Relaxed structures from a DFT study of the aqueous cleavage of the Si-Si bond of Si(SiH3)(PH2)(OH)-SiH3 (a cluster model of silicon with phosphorus) by HF2⁻; 3 further explicit waters

They can include metastable forms and fragments. Learned potentials proposed many of the starting structures.

The reactants' complex (2 F, 16 H, 4 O, 1 P and 3 Si atoms, charge -1, singlet), relaxed in B3LYP-D4 in a continuum of water:
26
pbc="F F F"
O -0.057 -0.066 0.025
Si -1.006 0.615 -1.167
Si -1.18 2.939 -0.851
P -3.122 -0.205 -1.239
Si 0.054 0.101 -3.196
F 1.34 -1.208 3.714
F 2.781 -1.871 2.065
O -0.705 0.075 2.573
O 2.719 0.366 0.45
O 1.003 -2.691 0.121
H 0.573 -1.821 -0.012
H 0.172 3.559 -0.793
H -1.936 3.556 -1.974
H -1.889 3.245 0.421
H -2.733 -1.568 -1.119
H -3.37 -0.02 0.149
H 0.082 -1.37 -3.415
H 1.453 0.605 -3.193
H -0.679 0.737 -4.322
H 2.047 -1.536 2.927
H -1.514 -0.424 2.762
H -0.348 0.002 0.985
H 0.018 -0.413 3.039
H 2.851 -0.413 1.029
H 1.677 -2.5 0.807
H 1.77 0.306 0.216

The products' complex (2 F, 16 H, 4 O, 1 P and 3 Si atoms, charge -1, singlet), relaxed in B3LYP-D4 in a continuum of water:
26
pbc="F F F"
O -0.844 -1.169 0.629
Si 0.754 -1.667 0.367
Si 2.546 -0.229 0.881
P 1.045 -3.761 -0.495
Si -0.916 1.963 1.785
F 0.836 -2.321 1.998
F 0.604 -1.033 -1.28
O 0.396 1.498 -2.187
O -2.879 -0.698 -1.194
O -2.315 1.912 -2.103
H -2.508 2.545 -1.396
H 3.807 -1.022 0.986
H 2.802 0.842 -0.125
H 2.367 0.443 2.2
H 1.92 -3.429 -1.561
H 2.067 -4.201 0.384
H -0.947 3.33 2.365
H -2.236 1.671 1.179
H -0.625 0.992 2.865
H 0.856 2.054 -1.54
H 0.492 0.584 -1.837
H -1.171 -1.393 1.512
H -2.145 -0.872 -0.562
H -2.72 0.22 -1.506
H -1.328 1.835 -2.116
H 0.142 1.908 0.751

An intermediate (2 F, 16 H, 4 O, 1 P and 3 Si atoms, charge -1, singlet), relaxed in B3LYP-D4 in a continuum of water:
26
pbc="F F F"
O -0.098 -1.059 -0.357
Si 0.86 0.317 -0.749
Si 2.474 1.047 0.8
P 2.568 -0.972 -1.905
Si 0.398 1.592 -2.678
F -0.437 1.293 0.07
F -3.823 0.176 1.743
O -0.23 -1.602 2.36
O -2.892 -1.051 -0.646
O -1.585 0.736 2.384
H -1.919 -1.015 -0.523
H 3.345 -0.077 1.252
H 3.374 2.044 0.151
H 1.92 1.692 2.025
H 1.752 -1.583 -2.9
H 2.624 -2.127 -1.073
H -0.973 1.26 -3.167
H 1.332 1.344 -3.813
H 0.414 3.06 -2.416
H 0.249 -1.872 -0.754
H -1.158 1.046 1.546
H -0.18 -1.512 1.379
H -1.129 -0.131 2.55
H -3.261 -0.641 0.158
H -2.858 0.43 2.045
H -0.767 -2.394 2.515

An intermediate (2 F, 16 H, 4 O, 1 P and 3 Si atoms, charge -1, singlet), relaxed in B3LYP-D4 in a continuum of water:
26
pbc="F F F"
O 0.737 -1.037 -0.676
Si -0.532 -1.746 0.072
Si -0.074 -3.952 0.734
P -1.331 -0.394 1.7
Si 2.588 0.79 1.128
F -1.725 -1.815 -1.046
F -2.233 1.146 -2.619
O 0.519 3.078 -0.925
O 0.153 0.924 -2.527
O -2.089 2.483 -0.162
H 1.393 -0.443 -0.078
H -1.286 -4.576 1.328
H 1 -3.917 1.761
H 0.384 -4.778 -0.415
H -2.22 -1.36 2.246
H -0.264 -0.662 2.597
H 4.091 0.914 0.925
H 2.265 2.285 1.104
H 2.581 0.616 2.639
H 0.375 0.163 -1.935
H -0.389 2.956 -0.556
H 1.119 2.799 -0.208
H -1.2 1.016 -2.603
H 0.404 1.728 -1.994
H -1.979 1.778 0.502
H -2.288 2.003 -0.992
